Relaxed structures from a DFT study of interstitial W at the 30° Shockley partial in Si (Fd-3m)

They can include metastable forms and reference structures, such as a clean host or a free molecule. Learned potentials proposed many of the starting structures, and made any amorphous part.

The defect in the dipole's cell (Si576W, charge +1, net moment 1 μB), relaxed in r2SCAN:
577
Lattice="20.5541 -18.8822 0.9265 19.5229 18.8822 -0.7957 0 0 15.3992" pbc="T T T"
Si 11.987 6.637 -0.263
Si 12.001 9.012 -0.303
Si 27.568 9.825 -0.268
Si 16.502 5.887 -0.151
Si 25.383 6.671 -0.184
Si 25.363 9.02 -0.189
Si 14.239 9.798 -0.193
Si 14.275 12.162 -0.15
Si 21.018 2.74 -0.052
Si 16.551 3.531 -0.087
Si 23.226 3.53 -0.08
Si 23.173 5.883 -0.13
Si 18.727 6.667 -0.125
Si 18.71 9.023 -0.137
Si 20.933 9.805 -0.135
Si 20.944 12.162 -0.103
Si 16.512 12.949 -0.105
Si 23.162 12.948 -0.132
Si 23.193 15.305 -0.067
Si 16.574 15.308 -0.034
Si 18.811 16.107 -0.013
Si 12.379 -0.411 0.139
Si 14.551 0.39 0.066
Si 21.117 0.387 0.054
Si 12.422 -2.779 0.264
Si 25.745 -2.745 0.25
Si 28.087 -6.666 0.411
Si 10.289 -6.036 0.434
Si 10.284 -3.727 0.435
Si 30.323 -5.845 0.531
Si 30.339 -3.454 0.45
Si 8.049 -6.726 0.553
Si 5.877 -2.774 0.669
Si 32.606 -2.717 0.834
Si 5.953 -0.393 0.849
Si 3.789 0.409 0.941
Si 39.553 -0.407 1.067
Si 37.363 0.399 1.121
Si 4.065 2.763 1.163
Si 6.333 3.529 1.243
Si 32.823 -0.376 1.281
Si 6.376 5.893 1.32
Si 33.117 3.608 1.43
Si 33.135 5.947 1.477
Si 8.626 6.645 1.52
Si 30.908 2.878 1.645
Si 28.701 6.72 1.604
Si 28.689 9.057 1.628
Si 10.876 9.836 1.585
Si 9.186 -0.625 1.715
Si 10.95 2.692 1.681
Si 13.139 5.875 1.688
Si 26.504 5.903 1.729
Si 15.364 9.022 1.744
Si 24.256 9.798 1.747
Si 24.348 2.747 1.845
Si 13.174 3.513 1.765
Si 26.543 3.552 1.775
Si 19.844 5.88 1.809
Si 15.37 6.662 1.762
Si 22.061 6.663 1.797
Si 22.04 9.016 1.786
Si 17.594 9.806 1.786
Si 24.256 12.147 1.775
Si 17.615 12.165 1.821
Si 19.843 12.952 1.832
Si 28.832 -0.373 1.931
Si 24.472 0.394 1.929
Si 17.68 2.743 1.861
Si 19.898 3.525 1.864
Si 19.894 15.309 1.904
Si 22.117 16.107 1.884
Si 15.597 -0.4 2.039
Si 22.268 -0.399 1.971
Si 11.246 0.366 2.036
Si 17.802 0.391 2.001
Si 17.965 -16.114 2.095
Si 20.191 -15.319 2.077
Si 20.239 -12.962 2.15
Si 20.169 -3.536 2.108
Si 15.725 -2.754 2.125
Si 22.383 -2.752 2.11
Si 15.822 -12.156 2.203
Si 22.469 -12.179 2.167
Si 15.821 -9.808 2.228
Si 22.484 -9.82 2.196
Si 18.037 -9.026 2.191
Si 24.717 -9.042 2.245
Si 18.013 -6.673 2.178
Si 24.706 -6.68 2.224
Si 13.57 -5.905 2.241
Si 20.23 -5.89 2.169
Si 13.527 -3.552 2.19
Si 26.899 -3.53 2.211
Si 11.388 -9.064 2.346
Si 26.938 -5.892 2.305
Si 9.169 -2.885 2.326
Si 29.121 -2.702 2.291
Si 30.892 0.618 2.253
Si 29.201 -9.855 2.406
Si 11.375 -6.727 2.369
Si 31.454 -6.665 2.489
Si 6.944 -5.957 2.499
Si 6.961 -3.619 2.544
Si 33.702 -5.907 2.676
Si 33.752 -3.543 2.74
Si 7.258 0.365 2.697
Si 36.018 -2.773 2.815
Si 2.718 -0.406 2.859
Si 0.528 0.4 2.911
Si 36.291 -0.418 3.038
Si 34.127 0.382 3.13
Si 7.478 2.706 3.151
Si 34.2 2.764 3.306
Si 32.029 6.717 3.421
Si 9.748 3.432 3.537
Si 29.792 3.72 3.536
Si 9.753 5.825 3.479
Si 29.789 6.028 3.539
Si 11.993 9.035 3.539
Si 11.987 6.651 3.583
Si 27.583 9.81 3.582
Si 14.32 2.732 3.728
Si 27.649 2.784 3.699
Si 16.498 5.88 3.702
Si 23.183 5.882 3.719
Si 18.723 6.663 3.727
Si 25.394 6.674 3.667
Si 18.711 9.02 3.712
Si 25.369 9.024 3.662
Si 14.234 9.81 3.653
Si 20.934 9.806 3.715
Si 14.258 12.178 3.683
Si 20.948 12.163 3.745
Si 23.17 12.95 3.717
Si 16.498 12.954 3.745
Si 27.681 0.422 3.811
Si 21.027 2.742 3.798
Si 16.545 3.523 3.767
Si 23.234 3.528 3.77
Si 16.551 15.313 3.815
Si 23.219 15.308 3.779
Si 18.791 16.107 3.839
Si 18.955 -0.396 3.917
Si 25.517 -0.394 3.902
Si 14.439 0.383 3.948
Si 21.16 0.39 3.895
Si 21.277 -16.115 3.995
Si 16.884 -15.314 4.043
Si 23.519 -15.321 4.021
Si 19.053 -2.749 4.025
Si 12.226 -0.43 4.046
Si 16.917 -12.957 4.109
Si 23.575 -12.962 4.095
Si 19.137 -12.172 4.083
Si 19.143 -9.815 4.113
Si 21.367 -9.034 4.117
Si 21.347 -6.678 4.103
Si 16.901 -5.891 4.104
Si 23.573 -5.898 4.131
Si 16.846 -3.539 4.05
Si 23.509 -3.543 4.055
Si 12.415 -2.776 4.121
Si 25.723 -2.742 4.083
Si 25.818 -12.188 4.161
Si 12.509 -9.834 4.242
Si 25.842 -9.821 4.183
Si 14.713 -9.028 4.162
Si 14.692 -6.679 4.154
Si 28.082 -9.041 4.301
Si 28.091 -6.662 4.259
Si 10.245 -5.915 4.291
Si 10.225 -3.555 4.298
Si 30.357 -3.459 4.266
Si 8.047 -6.726 4.406
Si 30.328 -5.844 4.374
Si 5.921 -2.793 4.512
Si 6.133 -0.43 4.635
Si 32.635 -2.732 4.657
Si 3.926 0.392 4.744
Si 30.936 0.617 4.705
Si 32.982 -0.403 5.027
Si 39.496 -0.407 4.956
Si 37.304 0.398 5.019
Si 4.085 2.756 5.001
Si 6.348 3.52 5.077
Si 6.386 5.889 5.16
Si 33.135 3.614 5.251
Si 33.141 5.951 5.322
Si 30.934 2.868 5.366
Si 8.631 6.648 5.365
Si 10.871 9.853 5.435
Si 10.923 2.679 5.545
Si 13.13 5.865 5.532
Si 28.698 6.722 5.503
Si 28.689 9.058 5.503
Si 13.159 3.497 5.615
Si 26.542 3.548 5.632
Si 26.501 5.9 5.59
Si 15.363 6.658 5.61
Si 22.063 6.663 5.644
Si 15.36 9.021 5.585
Si 22.04 9.015 5.635
Si 17.593 9.802 5.633
Si 24.254 9.797 5.598
Si 24.251 12.145 5.629
Si 28.97 -0.322 5.66
Si 17.685 2.744 5.708
Si 24.345 2.746 5.705
Si 19.901 3.526 5.712
Si 19.847 5.88 5.657
Si 17.612 12.161 5.663
Si 19.842 12.951 5.678
Si 19.899 15.308 5.741
Si 22.126 16.107 5.722
Si 15.632 -0.402 5.845
Si 17.827 0.392 5.822
Si 24.443 0.393 5.828
Si 20.184 -15.317 5.934
Si 22.247 -0.402 5.852
Si 17.956 -16.115 5.953
Si 20.236 -12.96 6.002
Si 15.827 -12.153 6.047
Si 22.466 -12.174 6.019
Si 22.484 -9.815 6.046
Si 18.038 -9.025 6.042
Si 18.012 -6.672 6.032
Si 20.228 -5.891 6.021
Si 13.532 -3.556 6.039
Si 20.172 -3.537 5.962
Si 26.879 -3.517 6.041
Si 15.729 -2.755 5.968
Si 22.387 -2.754 5.966
Si 29.085 -2.653 6.029
Si 11.089 0.347 5.986
Si 15.822 -9.805 6.078
Si 24.717 -9.034 6.094
Si 24.71 -6.672 6.073
Si 13.575 -5.909 6.084
Si 26.946 -5.88 6.15
Si 11.389 -9.068 6.172
Si 11.379 -6.732 6.17
Si 29.201 -9.85 6.253
Si 9.145 -2.874 6.304
Si 31.454 -6.639 6.354
Si 6.938 -5.96 6.354
Si 6.944 -3.623 6.424
Si 33.697 -5.898 6.524
Si 33.735 -3.538 6.598
Si 7.092 0.393 6.65
Si 35.995 -2.76 6.669
Si 2.781 -0.405 6.655
Si 0.589 0.4 6.719
Si 36.156 -0.398 6.93
Si 9.142 -0.622 6.96
Si 33.95 0.42 7.038
Si 7.448 2.723 7.02
Si 34.159 2.784 7.163
Si 9.745 5.828 7.33
Si 32.031 6.716 7.269
Si 9.732 3.439 7.392
Si 29.853 3.544 7.373
Si 29.833 5.906 7.383
Si 11.986 6.638 7.429
Si 12.005 9.018 7.361
Si 27.568 9.824 7.432
Si 27.662 2.765 7.549
Si 16.502 5.888 7.55
Si 25.383 6.671 7.519
Si 25.364 9.02 7.512
Si 14.238 9.807 7.5
Si 14.252 12.175 7.517
Si 27.853 0.419 7.624
Si 14.332 2.735 7.574
Si 21.019 2.74 7.65
Si 16.551 3.531 7.614
Si 23.226 3.53 7.622
Si 23.174 5.882 7.571
Si 18.727 6.666 7.576
Si 18.71 9.022 7.562
Si 20.933 9.805 7.565
Si 20.941 12.162 7.596
Si 16.498 12.947 7.589
Si 23.16 12.948 7.568
Si 16.569 15.305 7.635
Si 23.195 15.305 7.633
Si 25.639 -0.395 7.725
Si 18.81 16.108 7.68
Si 21.292 -16.113 7.837
Si 12.38 -0.412 7.839
Si 18.913 -0.399 7.779
Si 14.552 0.388 7.766
Si 21.117 0.386 7.756
Si 16.862 -15.315 7.895
Si 23.533 -15.321 7.861
Si 23.583 -12.961 7.938
Si 19.131 -12.173 7.935
Si 16.839 -3.538 7.902
Si 23.527 -3.537 7.909
Si 19.046 -2.751 7.876
Si 25.752 -2.745 7.943
Si 16.908 -12.958 7.96
Si 25.827 -12.188 8.004
Si 19.144 -9.816 7.963
Si 25.845 -9.816 8.028
Si 14.707 -9.033 8.013
Si 21.368 -9.033 7.968
Si 14.682 -6.683 8.007
Si 21.351 -6.676 7.951
Si 16.892 -5.892 7.956
Si 23.577 -5.894 7.98
Si 30.272 -3.359 8.014
Si 12.422 -2.779 7.964
Si 12.494 -9.819 8.093
Si 28.085 -9.025 8.144
Si 28.087 -6.636 8.12
Si 10.289 -6.036 8.133
Si 10.284 -3.727 8.134
Si 30.3 -5.742 8.197
Si 8.049 -6.726 8.254
Si 5.879 -2.773 8.37
Si 32.535 -2.669 8.451
Si 5.953 -0.392 8.548
Si 3.789 0.409 8.639
Si 39.555 -0.406 8.764
Si 37.368 0.407 8.81
Si 4.064 2.764 8.861
Si 6.333 3.528 8.942
Si 32.832 -0.372 8.985
Si 6.374 5.894 9.018
Si 33.118 3.61 9.13
Si 33.135 5.949 9.177
Si 8.625 6.642 9.218
Si 30.911 2.875 9.344
Si 28.701 6.718 9.303
Si 28.689 9.056 9.328
Si 10.87 9.794 9.257
Si 9.186 -0.625 9.415
Si 10.95 2.693 9.38
Si 13.139 5.878 9.381
Si 26.506 5.898 9.431
Si 15.361 9.031 9.44
Si 24.255 9.799 9.447
Si 24.35 2.745 9.545
Si 13.174 3.514 9.462
Si 26.548 3.545 9.477
Si 19.844 5.88 9.509
Si 15.369 6.668 9.459
Si 22.061 6.663 9.497
Si 22.04 9.016 9.486
Si 17.593 9.808 9.484
Si 24.256 12.147 9.474
Si 17.608 12.167 9.516
Si 19.838 12.953 9.529
Si 28.86 -0.389 9.623
Si 24.477 0.391 9.629
Si 17.68 2.743 9.561
Si 19.897 3.526 9.564
Si 19.89 15.309 9.599
Si 22.115 16.107 9.582
Si 15.596 -0.401 9.74
Si 22.272 -0.401 9.671
Si 11.246 0.367 9.735
Si 17.801 0.391 9.701
Si 17.967 -16.108 9.791
Si 20.194 -15.317 9.776
Si 20.24 -12.96 9.848
Si 20.175 -3.536 9.809
Si 15.725 -2.754 9.826
Si 22.391 -2.753 9.812
Si 15.823 -12.156 9.902
Si 22.47 -12.179 9.866
Si 15.822 -9.807 9.928
Si 22.484 -9.82 9.895
Si 18.037 -9.026 9.891
Si 24.716 -9.043 9.944
Si 18.014 -6.673 9.878
Si 24.697 -6.683 9.924
Si 13.57 -5.906 9.941
Si 20.231 -5.89 9.868
Si 13.527 -3.553 9.89
Si 26.914 -3.543 9.897
Si 11.388 -9.065 10.046
Si 26.926 -5.898 10.01
Si 9.17 -2.885 10.026
Si 29.135 -2.723 9.958
Si 30.904 0.617 9.968
Si 29.179 -9.855 10.099
Si 11.376 -6.727 10.069
Si 6.944 -5.957 10.198
W 31.468 -4.264 10.213
Si 6.962 -3.618 10.244
Si 31.469 -6.72 10.264
Si 33.743 -5.917 10.394
Si 7.257 0.365 10.396
Si 33.814 -3.528 10.508
Si 36.06 -2.737 10.493
Si 2.718 -0.406 10.558
Si 0.528 0.4 10.609
Si 36.304 -0.39 10.738
Si 34.131 0.386 10.838
Si 7.478 2.706 10.85
Si 34.203 2.769 11.007
Si 32.029 6.716 11.121
Si 9.749 3.432 11.236
Si 29.793 3.716 11.235
Si 9.752 5.825 11.178
Si 29.789 6.025 11.238
Si 11.997 9.036 11.24
Si 11.988 6.649 11.275
Si 27.583 9.81 11.281
Si 14.318 2.735 11.427
Si 27.656 2.766 11.398
Si 16.496 5.883 11.4
Si 23.184 5.882 11.419
Si 18.722 6.664 11.426
Si 25.394 6.673 11.365
Si 18.709 9.022 11.411
Si 25.37 9.023 11.361
Si 14.235 9.818 11.353
Si 20.933 9.807 11.414
Si 14.267 12.189 11.42
Si 20.947 12.164 11.442
Si 16.506 12.957 11.448
Si 23.169 12.951 11.414
Si 27.697 0.395 11.508
Si 21.027 2.741 11.497
Si 16.544 3.525 11.465
Si 23.235 3.528 11.469
Si 16.547 15.314 11.519
Si 23.217 15.308 11.478
Si 18.791 16.11 11.535
Si 18.956 -0.396 11.616
Si 25.524 -0.4 11.6
Si 14.438 0.385 11.647
Si 21.16 0.389 11.593
Si 21.275 -16.115 11.694
Si 16.887 -15.312 11.743
Si 23.518 -15.324 11.72
Si 19.055 -2.75 11.724
Si 12.226 -0.429 11.745
Si 16.919 -12.955 11.809
Si 23.572 -12.966 11.794
Si 19.138 -12.171 11.783
Si 19.144 -9.815 11.812
Si 21.368 -9.034 11.817
Si 21.346 -6.677 11.803
Si 16.902 -5.892 11.804
Si 23.571 -5.898 11.833
Si 16.847 -3.539 11.75
Si 23.525 -3.543 11.754
Si 12.415 -2.775 11.821
Si 25.748 -2.747 11.781
Si 25.814 -12.196 11.862
Si 12.509 -9.834 11.942
Si 25.833 -9.831 11.884
Si 14.713 -9.028 11.862
Si 14.692 -6.68 11.854
Si 28.073 -9.058 12.007
Si 28.063 -6.687 11.957
Si 10.245 -5.915 11.991
Si 10.225 -3.555 11.998
Si 8.046 -6.726 12.105
Si 30.304 -5.932 12.16
Si 30.321 -3.506 12.153
Si 5.92 -2.792 12.211
Si 6.133 -0.43 12.335
Si 32.65 -2.751 12.432
Si 3.925 0.391 12.443
Si 30.938 0.621 12.417
Si 32.976 -0.404 12.723
Si 39.499 -0.405 12.656
Si 37.308 0.402 12.73
Si 4.083 2.755 12.701
Si 6.347 3.517 12.777
Si 6.384 5.884 12.861
Si 33.135 3.616 12.952
Si 33.142 5.953 13.022
Si 30.934 2.873 13.07
Si 8.63 6.64 13.066
Si 10.88 9.817 13.15
Si 10.922 2.68 13.245
Si 13.128 5.871 13.234
Si 28.698 6.721 13.201
Si 28.689 9.058 13.201
Si 13.158 3.502 13.314
Si 26.543 3.542 13.326
Si 26.502 5.897 13.287
Si 15.362 6.66 13.308
Si 22.063 6.663 13.342
Si 15.36 9.023 13.288
Si 22.039 9.016 13.334
Si 17.593 9.805 13.332
Si 24.254 9.798 13.296
Si 24.251 12.146 13.327
Si 28.979 -0.333 13.372
Si 17.684 2.745 13.406
Si 24.345 2.744 13.402
Si 19.9 3.527 13.41
Si 19.846 5.881 13.355
Si 17.619 12.164 13.367
Si 19.847 12.952 13.378
Si 19.894 15.309 13.442
Si 22.123 16.108 13.42
Si 15.631 -0.401 13.544
Si 22.247 -0.402 13.549
Si 17.827 0.392 13.52
Si 24.444 0.39 13.523
Si 20.185 -15.317 13.635
Si 17.957 -16.111 13.656
Si 20.235 -12.96 13.703
Si 15.828 -12.153 13.748
Si 22.465 -12.175 13.72
Si 22.483 -9.816 13.747
Si 18.038 -9.025 13.742
Si 18.012 -6.672 13.732
Si 20.228 -5.891 13.721
Si 13.532 -3.556 13.738
Si 20.175 -3.537 13.66
Si 15.729 -2.754 13.667
Si 22.392 -2.754 13.662
Si 11.089 0.348 13.685
Si 15.823 -9.805 13.778
Si 24.717 -9.037 13.797
Si 24.706 -6.674 13.774
Si 13.575 -5.908 13.783
Si 26.884 -3.522 13.754
Si 11.388 -9.068 13.871
Si 11.379 -6.731 13.87
Si 26.942 -5.888 13.856
Si 29.096 -2.653 13.89
Si 29.2 -9.861 13.958
Si 9.144 -2.874 14.004
Si 31.475 -6.693 14.079
Si 6.937 -5.96 14.052
Si 6.944 -3.623 14.123
Si 33.708 -5.916 14.262
Si 33.766 -3.559 14.337
Si 7.091 0.392 14.35
Si 36.012 -2.766 14.386
Si 2.781 -0.406 14.355
Si 0.589 0.399 14.422
Si 36.156 -0.401 14.635
Si 9.142 -0.622 14.659
Si 33.947 0.413 14.742
Si 7.448 2.722 14.721
Si 34.159 2.779 14.862
Si 9.746 5.825 15.034
Si 32.031 6.717 14.97
Si 9.732 3.438 15.093
Si 29.851 3.549 15.075
Si 29.831 5.909 15.082
Si 27.66 2.77 15.248
Si 27.843 0.424 15.324
Si 14.331 2.738 15.273
Si 25.632 -0.395 15.423
Si 21.291 -16.115 15.539
Si 18.913 -0.398 15.477
Si 16.861 -15.317 15.599
Si 23.531 -15.324 15.561
Si 23.581 -12.965 15.638
Si 19.131 -12.174 15.636
Si 16.838 -3.538 15.6
Si 23.522 -3.538 15.609
Si 19.046 -2.751 15.572
Si 16.908 -12.959 15.661
Si 25.823 -12.196 15.706
Si 19.143 -9.817 15.663
Si 25.842 -9.827 15.731
Si 14.707 -9.032 15.713
Si 21.368 -9.033 15.669
Si 14.681 -6.683 15.706
Si 21.35 -6.676 15.652
Si 16.892 -5.891 15.655
Si 23.576 -5.895 15.682
Si 12.494 -9.818 15.792
Si 28.081 -9.046 15.853
